Relaxed structures from a DFT study of Ga on P's site at the perfect screw dislocation in InP (F-43m)

They can include metastable forms and reference structures, such as a clean host or a free molecule. Learned potentials proposed many of the starting structures, and made any amorphous part.

The defect in the dipole's cell (GaIn288P287, charge +2), relaxed in r2SCAN:
576
Lattice="22.1075 -20.4519 2.0873 21.4886 20.4519 -2.0897 0 0 16.707" pbc="T T T"
In 31.321 10.664 -1.023
P 14.408 9.697 -0.796
P 28.897 9.867 -0.794
In 14.395 7.142 -0.705
P 26.488 6.455 -0.61
P 21.651 9.806 -0.571
In 16.809 10.575 -0.636
In 24.057 10.684 -0.615
P 16.812 13.136 -0.601
In 26.461 14.12 -0.639
P 19.253 6.371 -0.547
In 21.654 7.251 -0.529
P 24.054 13.241 -0.539
In 19.215 14.015 -0.507
In 19.275 3.821 -0.389
P 19.191 16.571 -0.34
In 21.59 17.463 -0.32
In 42.353 0.418 0.029
In 35.448 0.492 0.035
P 21.48 20.009 -0.022
In 6.016 0.5 0.109
P 26.81 -3.762 0.408
In 14.703 -3.074 0.411
P 5.911 3.037 0.416
In 29.23 -2.885 0.483
In 37.454 3.795 0.453
P 34.99 2.918 0.628
P 12.351 -4.041 0.74
In 8.323 3.842 0.679
In 12.29 -6.555 0.819
P 8.327 6.41 0.782
P 31.639 -7.223 0.857
In 32.554 7.251 0.913
P 10.753 9.763 1.015
P 32.553 9.804 1.028
In 10.746 7.196 1.13
P 9.841 -7.235 1.186
In 34.053 -6.454 1.248
In 30.026 3.994 1.341
P 30.113 6.52 1.264
In 13.184 10.544 1.256
In 27.685 10.727 1.321
P 34.036 -3.863 1.385
P 13.229 2.881 1.376
P 15.622 6.319 1.415
P 27.695 13.283 1.415
P 11.148 -0.613 1.522
In 18.026 7.192 1.526
In 25.267 7.299 1.485
P 18.026 9.75 1.465
P 25.277 9.853 1.463
In 20.43 10.628 1.52
In 15.6 13.969 1.481
P 4.944 -3.776 1.645
In 7.343 -2.871 1.565
P 27.68 3.073 1.628
In 15.628 3.763 1.578
P 22.869 6.413 1.568
P 20.424 13.185 1.578
In 22.828 14.066 1.569
In 36.458 -3.098 1.664
P 20.489 2.964 1.729
In 22.879 3.86 1.715
P 22.794 16.619 1.749
In 13.459 0.376 2.003
In 27.746 0.544 1.964
P 18.2 -0.473 2.105
P 36.319 -0.539 2.138
P 25.395 -0.401 2.062
In 20.584 0.421 2.051
In 2.375 0.458 2.084
P 7.232 -0.353 2.173
In 38.761 0.386 2.155
P 20.796 -17.488 2.407
In 23.204 -16.598 2.413
P 23.13 -3.826 2.388
In 18.288 -3.019 2.382
In 25.531 -2.945 2.442
P 15.89 -3.893 2.524
P 38.648 2.927 2.51
In 4.714 3.876 2.521
P 23.179 -14.044 2.564
In 18.346 -13.246 2.605
In 25.589 -13.175 2.644
In 20.748 -9.817 2.612
P 20.743 -7.259 2.556
In 23.15 -6.384 2.565
P 15.921 -14.108 2.709
P 18.335 -10.69 2.666
P 25.592 -10.612 2.671
P 28.011 -7.175 2.723
In 15.9 -6.445 2.664
P 30.456 -3.746 2.722
In 11.039 -3.014 2.699
In 28.001 -9.742 2.814
P 9.549 3.119 2.839
In 13.491 -9.844 2.884
P 13.493 -7.295 2.922
In 30.434 -6.346 2.905
In 33.806 3.803 2.869
P 33.775 6.356 2.951
In 9.48 0.585 3.092
In 31.33 10.687 3.154
P 35.309 -7.352 3.313
In 8.628 -6.318 3.319
P 11.985 6.332 3.268
P 31.345 3.125 3.356
In 11.986 3.761 3.39
In 28.877 7.344 3.374
P 14.398 9.724 3.381
P 28.901 9.888 3.39
P 8.664 -3.748 3.52
In 32.824 -3.1 3.539
In 14.399 7.164 3.473
In 16.807 10.583 3.541
In 26.456 14.111 3.535
P 19.242 6.351 3.632
P 26.482 6.464 3.574
P 21.646 9.795 3.608
In 24.05 10.678 3.565
P 16.808 13.143 3.578
P 24.05 13.233 3.639
P 37.705 -3.921 3.724
P 16.853 2.907 3.714
In 26.462 3.919 3.724
In 21.643 7.239 3.652
In 19.212 14.021 3.674
In 3.706 -2.944 3.78
P 24.088 3.009 3.822
In 19.255 3.795 3.792
P 19.185 16.578 3.847
In 40.102 -3.034 3.853
In 21.583 17.471 3.866
P 21.802 -0.447 4.145
P 28.893 -0.411 4.134
In 16.895 0.373 4.132
In 24.167 0.465 4.115
In 31.063 0.781 4.134
P 14.457 -0.492 4.248
P 40.026 -0.485 4.167
P 3.527 -0.411 4.163
In 42.413 0.422 4.184
In 5.902 0.457 4.247
P 21.476 20.016 4.181
In 35.282 0.43 4.323
P 24.417 -17.449 4.482
In 19.581 -16.641 4.52
P 19.505 -3.876 4.477
In 21.9 -2.992 4.453
In 19.526 -6.429 4.641
P 26.737 -3.794 4.594
In 14.638 -3.034 4.586
P 5.938 3.018 4.594
P 19.553 -14.087 4.68
P 26.799 -14.021 4.737
In 21.965 -13.209 4.659
P 21.957 -10.652 4.704
In 24.368 -9.784 4.746
P 17.121 -7.301 4.735
P 24.361 -7.223 4.676
In 29.146 -2.963 4.725
In 37.455 3.801 4.657
In 14.715 -13.268 4.841
In 17.125 -9.853 4.769
In 26.769 -6.36 4.781
P 32.995 -0.659 4.839
In 29.209 -13.178 4.924
P 14.714 -10.721 4.927
P 29.21 -10.62 4.917
P 12.196 -3.773 4.888
P 35.042 2.923 4.871
In 8.322 3.957 4.9
P 31.643 -7.263 5.034
In 12.234 -6.362 4.988
P 8.313 6.489 4.972
In 32.549 7.238 5.094
In 31.634 -9.83 5.15
P 10.755 9.77 5.194
P 32.547 9.793 5.198
In 10.755 7.207 5.304
P 9.835 -7.204 5.367
In 34.092 -6.597 5.396
P 30.114 6.475 5.423
P 34.161 -4.064 5.487
In 30.056 3.946 5.541
In 13.183 10.548 5.454
In 27.671 10.724 5.501
P 13.21 2.817 5.588
P 15.614 6.291 5.587
P 18.023 9.743 5.639
P 25.268 9.846 5.644
P 27.675 13.273 5.598
In 7.363 -2.916 5.719
P 22.864 6.407 5.747
In 18.017 7.182 5.703
In 25.259 7.293 5.672
In 20.428 10.626 5.696
In 15.596 13.967 5.665
In 22.832 14.072 5.746
P 4.948 -3.791 5.819
In 36.515 -3.09 5.827
P 27.683 3.036 5.801
In 15.613 3.729 5.766
P 20.428 13.186 5.754
P 20.488 2.96 5.906
In 22.877 3.855 5.902
P 22.804 16.627 5.925
In 9.453 0.547 6.044
P 18.197 -0.487 6.203
P 36.574 -0.549 6.24
P 25.319 -0.419 6.246
In 20.575 0.413 6.191
In 27.668 0.498 6.188
P 7.109 -0.412 6.304
In 38.908 0.404 6.305
In 2.379 0.459 6.303
In 13.353 0.338 6.435
In 18.273 -3.029 6.54
P 20.802 -17.487 6.58
In 23.206 -16.603 6.585
P 23.102 -3.839 6.578
In 25.496 -2.957 6.642
P 23.181 -14.05 6.739
P 20.731 -7.263 6.742
In 23.137 -6.394 6.75
P 15.877 -3.911 6.656
P 38.688 2.93 6.689
In 4.712 3.873 6.673
In 18.344 -13.238 6.787
In 25.59 -13.182 6.822
P 25.581 -10.626 6.847
In 20.743 -9.818 6.794
In 15.895 -6.462 6.822
P 15.929 -14.103 6.905
P 18.332 -10.685 6.852
P 27.987 -7.222 6.895
P 30.419 -3.842 6.877
In 13.483 -9.853 7.021
In 27.995 -9.783 6.987
P 13.48 -7.301 7.017
P 9.537 2.981 6.969
In 33.725 3.794 7.046
In 30.407 -6.41 7.076
In 11.044 -3.125 7.131
P 32.969 -0.672 7.077
P 33.763 6.354 7.135
In 31.318 10.66 7.331
P 11.968 6.325 7.442
P 35.302 -7.349 7.53
In 8.606 -6.341 7.51
In 32.848 -3.206 7.465
P 31.316 2.98 7.524
In 11.937 3.76 7.543
In 28.874 7.322 7.535
P 14.41 9.687 7.547
P 11.148 -0.611 7.613
In 14.395 7.134 7.645
P 28.892 9.865 7.555
P 8.614 -3.786 7.732
P 26.482 6.439 7.746
In 16.808 10.575 7.718
In 24.052 10.687 7.744
In 26.458 14.125 7.716
P 19.25 6.367 7.81
In 21.651 7.248 7.831
P 21.648 9.804 7.786
P 16.811 13.135 7.755
P 24.051 13.242 7.819
P 37.694 -3.926 7.922
P 16.884 2.92 7.898
In 26.486 3.887 7.91
In 19.212 14.016 7.85
In 40.086 -3.032 8.041
In 3.717 -2.929 7.952
P 24.094 3.002 8.005
In 19.274 3.815 7.971
P 19.185 16.572 8.024
In 21.582 17.464 8.042
In 35.17 0.342 8.205
P 21.745 -0.444 8.333
P 28.864 -0.449 8.255
In 17.103 0.395 8.307
In 24.121 0.457 8.308
P 14.771 -0.539 8.399
P 40.013 -0.487 8.39
P 3.608 -0.394 8.356
In 42.391 0.421 8.391
P 21.467 20.008 8.364
In 6.013 0.498 8.469
In 31.185 0.556 8.481
In 21.873 -2.989 8.636
P 24.414 -17.446 8.661
In 19.6 -16.628 8.701
P 19.476 -3.871 8.655
In 21.971 -13.209 8.834
In 19.509 -6.425 8.821
P 26.731 -3.821 8.766
In 14.704 -3.077 8.765
P 5.91 3.035 8.773
In 37.409 3.76 8.806
P 19.562 -14.08 8.854
P 26.801 -14.023 8.916
P 21.958 -10.656 8.881
In 17.108 -9.847 8.95
In 24.367 -9.791 8.925
P 17.1 -7.291 8.917
P 24.355 -7.235 8.854
In 29.135 -2.957 8.862
In 14.697 -13.249 9.02
In 26.763 -6.378 8.954
P 35.001 2.833 8.99
In 8.322 3.838 9.035
In 29.206 -13.163 9.136
P 14.688 -10.69 9.105
P 29.211 -10.609 9.109
P 12.351 -4.043 9.092
P 8.325 6.405 9.139
P 31.638 -7.259 9.213
In 12.289 -6.558 9.172
In 31.641 -9.827 9.335
In 32.546 7.253 9.268
P 10.751 9.753 9.375
P 32.551 9.806 9.381
P 9.839 -7.238 9.537
In 10.744 7.188 9.487
In 34.056 -6.478 9.566
P 34.061 -3.902 9.625
In 30.116 3.959 9.638
P 30.114 6.494 9.584
In 13.185 10.527 9.598
P 13.228 2.881 9.732
In 27.682 10.73 9.669
P 15.619 6.32 9.772
In 25.269 7.294 9.84
P 18.022 9.751 9.821
P 25.278 9.849 9.816
P 27.695 13.285 9.766
In 15.585 13.979 9.827
In 7.342 -2.87 9.921
P 11.148 -0.613 9.875
In 15.626 3.763 9.934
P 22.87 6.408 9.924
In 18.023 7.192 9.882
In 20.426 10.629 9.876
P 20.42 13.186 9.935
In 22.824 14.066 9.926
P 4.942 -3.773 10.002
In 36.459 -3.059 9.989
P 27.74 3.01 9.967
P 20.492 2.962 10.09
In 22.884 3.855 10.081
P 22.79 16.618 10.108
P 36.309 -0.508 10.343
In 27.693 0.447 10.33
P 25.327 -0.424 10.417
In 13.46 0.375 10.357
In 20.583 0.42 10.426
In 38.725 0.389 10.449
P 18.198 -0.474 10.469
P 7.231 -0.353 10.532
In 2.364 0.456 10.455
P 23.103 -3.842 10.747
In 18.286 -3.021 10.742
P 20.809 -17.485 10.763
In 23.212 -16.597 10.769
In 25.5 -2.96 10.808
P 23.18 -14.045 10.918
P 20.73 -7.268 10.912
In 23.135 -6.396 10.923
P 15.888 -3.895 10.88
P 38.652 2.926 10.853
In 4.713 3.874 10.879
In 18.333 -13.255 10.958
In 25.589 -13.182 10.998
P 18.328 -10.698 11.02
P 25.584 -10.623 11.025
In 20.739 -9.825 10.968
In 15.898 -6.446 11.02
P 30.448 -3.803 11.033
P 15.918 -14.132 11.064
P 27.995 -7.202 11.073
In 11.041 -3.014 11.052
In 13.489 -9.846 11.239
In 27.993 -9.761 11.167
In 30.415 -6.374 11.249
P 9.549 3.119 11.195
In 33.774 3.808 11.163
P 13.492 -7.296 11.276
In 31.235 0.611 11.33
P 33.785 6.366 11.298
In 9.482 0.585 11.446
In 31.331 10.693 11.504
P 35.309 -7.375 11.637
P 11.983 6.333 11.626
In 8.629 -6.318 11.671
In 32.867 -3.162 11.736
P 31.35 3.129 11.705
In 11.985 3.762 11.746
In 28.885 7.342 11.693
P 14.391 9.732 11.739
P 28.904 9.888 11.729
In 14.396 7.171 11.83
P 8.666 -3.748 11.872
P 26.496 6.447 11.915
In 16.8 10.589 11.894
In 24.052 10.676 11.917
P 16.795 13.152 11.928
In 26.459 14.107 11.889
In 26.509 3.892 12.032
P 19.243 6.353 11.987
In 21.645 7.239 12.005
P 21.647 9.795 11.961
P 24.052 13.231 11.991
In 19.202 14.024 12.027
P 37.676 -3.907 12.069
In 3.703 -2.945 12.138
P 16.853 2.91 12.07
In 19.255 3.797 12.148
In 40.073 -3.03 12.207
P 24.118 3.008 12.177
P 19.168 16.583 12.199
In 21.57 17.469 12.22
P 29.053 -0.342 12.412
P 39.933 -0.48 12.523
P 3.526 -0.414 12.527
P 21.819 -0.442 12.52
In 16.895 0.376 12.493
In 35.212 0.393 12.511
In 24.19 0.465 12.496
P 21.448 20.015 12.533
P 32.947 -0.747 12.584
P 14.458 -0.49 12.604
In 42.347 0.416 12.554
In 5.9 0.457 12.606
P 24.416 -17.451 12.841
P 19.509 -3.873 12.838
In 21.904 -2.988 12.818
In 19.576 -16.64 12.868
P 26.771 -3.779 12.934
In 14.639 -3.032 12.942
P 19.555 -14.086 13.03
In 21.966 -13.207 13.012
P 24.37 -7.216 13.029
In 19.529 -6.425 12.999
In 29.177 -2.875 12.996
P 5.937 3.018 12.951
In 37.435 3.791 12.985
P 26.796 -14.024 13.094
P 21.96 -10.649 13.058
In 17.128 -9.85 13.123
In 24.371 -9.777 13.1
P 17.124 -7.297 13.092
In 26.779 -6.342 13.128
In 14.718 -13.264 13.185
P 12.197 -3.77 13.242
P 35.026 2.894 13.162
In 29.206 -13.181 13.281
P 14.72 -10.716 13.281
P 29.204 -10.625 13.274
In 12.235 -6.359 13.341
In 8.322 3.958 13.256
P 8.313 6.491 13.329
P 31.637 -7.271 13.382
In 32.556 7.26 13.426
In 31.626 -9.833 13.507
P 32.554 9.813 13.549
P 10.753 9.778 13.552
P 9.836 -7.198 13.719
In 34.101 -6.649 13.731
In 10.753 7.213 13.661
P 34.132 -4.142 13.778
In 30.078 3.993 13.784
P 30.117 6.523 13.756
In 13.18 10.558 13.82
In 27.679 10.715 13.849
P 13.21 2.819 13.942
P 15.612 6.299 13.943
P 27.679 13.266 13.95
In 25.272 7.288 14.007
P 18.021 9.748 13.989
P 25.274 9.842 13.992
In 20.427 10.628 14.047
In 15.587 13.967 14.021
In 7.366 -2.918 14.071
P 27.726 3.059 14.142
In 15.611 3.736 14.119
P 22.872 6.409 14.097
In 18.016 7.186 14.055
P 20.426 13.187 14.102
In 22.833 14.07 14.096
P 4.952 -3.794 14.171
In 36.446 -3.145 14.178
In 22.887 3.857 14.242
P 20.496 2.964 14.258
P 22.806 16.626 14.271
In 9.456 0.548 14.397
In 27.809 0.515 14.471
P 36.356 -0.555 14.6
P 18.205 -0.481 14.561
P 25.435 -0.393 14.603
In 20.585 0.419 14.555
P 7.115 -0.414 14.656
In 38.786 0.378 14.669
In 2.359 0.458 14.656
In 13.351 0.34 14.789
P 20.79 -17.489 14.932
In 23.198 -16.604 14.94
P 23.139 -3.82 14.933
In 18.277 -3.023 14.898
Ga 32.868 -0.825 14.907
P 15.881 -3.904 15.011
In 25.542 -2.938 14.983
P 38.658 2.919 15.031
In 4.709 3.876 15.027
P 23.181 -14.048 15.092
In 18.346 -13.239 15.136
In 20.751 -9.811 15.148
P 20.747 -7.254 15.096
In 23.155 -6.379 15.102
In 25.59 -13.172 15.176
P 18.34 -10.684 15.205
P 25.59 -10.612 15.2
P 28.012 -7.188 15.242
In 15.9 -6.454 15.177
P 30.487 -3.759 15.192
P 15.932 -14.108 15.25
In 28.004 -9.757 15.339
P 9.538 2.982 15.323
In 33.796 3.857 15.307
In 13.49 -9.841 15.37
P 13.485 -7.29 15.37
In 30.433 -6.345 15.41
In 11.044 -3.125 15.484
P 33.79 6.403 15.474
In 32.986 -3.228 15.841
P 11.97 6.329 15.796
P 35.288 -7.336 15.904
In 8.607 -6.341 15.864
In 31.167 0.856 15.856
P 31.326 3.32 15.909
In 11.937 3.763 15.897
In 28.886 7.323 15.887
P 11.147 -0.611 15.967
P 8.615 -3.787 16.086
P 16.885 2.923 16.248
In 26.48 3.909 16.214
P 37.67 -3.919 16.274
In 3.72 -2.931 16.302
In 40.071 -3.035 16.396
P 24.101 3.007 16.35
In 24.18 0.463 16.648
P 39.952 -0.488 16.74
P 3.613 -0.395 16.696
P 21.791 -0.431 16.683
P 29.062 -0.323 16.669
In 17.099 0.398 16.657
P 14.769 -0.536 16.752
P 24.409 -17.446 17.015
In 19.585 -16.639 17.049
P 19.495 -3.86 17.007
In 21.895 -2.978 16.984
P 19.559 -14.086 17.206
In 21.971 -13.206 17.186
P 21.97 -10.648 17.234
P 24.388 -7.207 17.206
In 19.522 -6.414 17.173
P 26.802 -14.017 17.269
In 17.122 -9.833 17.3
In 24.38 -9.771 17.278
P 17.112 -7.278 17.27
In 26.799 -6.333 17.302
In 14.721 -13.219 17.357
In 29.206 -13.152 17.489
P 14.702 -10.666 17.456
P 29.214 -10.594 17.461
In 31.641 -9.801 17.686
